Tl3InGa2C3 (P-62m)

The formula and the starting structure were drawn at random, so another structure may well be more stable.

Method
Structure relaxed by PBEsol in the program GPAW. Relaxed separately: the machine-learned potential MACE-MPA-0.

Computing times, on virtual CPUs of a shared server
Method | k-points | One run
PBEsol (GPAW) | 6×6×6 | 1.7 min on 2 CPUs
MACE-MPA-0 | n/a | under 1 s on 1 CPU
One run is the wall time to compute the 9-atom cell from scratch, at fixed geometry with those k-points, plus any analysis of its bands, orbitals and charges, which differs between methods.

The density of states is a broadened average over interpolated bands, and can be 20% or more from the value at the Fermi level itself. PBEsol: This metal's shear constants change too much with the k-mesh or smearing to give. The formation energy's elemental references include diamond-cubic C.

Structure
The crystal is hexagonal (P-62m). Its primitive cell in POSCAR format:
Tl3InGa2C3
1.0
6.1712 0 0
-3.0856 5.3444 0
0 0 5.1215
C Ga In Tl
3 2 1 3
Direct
0.3527 0.3527 0
0.6473 0 0
0 0.6473 0
0.3333 0.6667 0
0.6667 0.3333 0
0 0 0
0.644 0.644 0.5
0 0.356 0.5
0.356 0 0.5

Stability
At 0 K, PBEsol finds it unstable, with imaginary vibration at the zone centre (down to 36i cm⁻¹). In PBEsol it is unstable against its elements.

Properties
Property | PBEsol | MACE-MPA-0
Formation energy (eV/atom) | 0.823 | 0.765
Volume per atom (Å³) | 18.77 | 19.87
Bulk modulus (GPa) | 70 | n/a
Density of states at E_F (states/eV per atom) | 0.25 | n/a
Highest phonon at Γ (cm⁻¹) | 716 | 597

It has no band gap in PBEsol.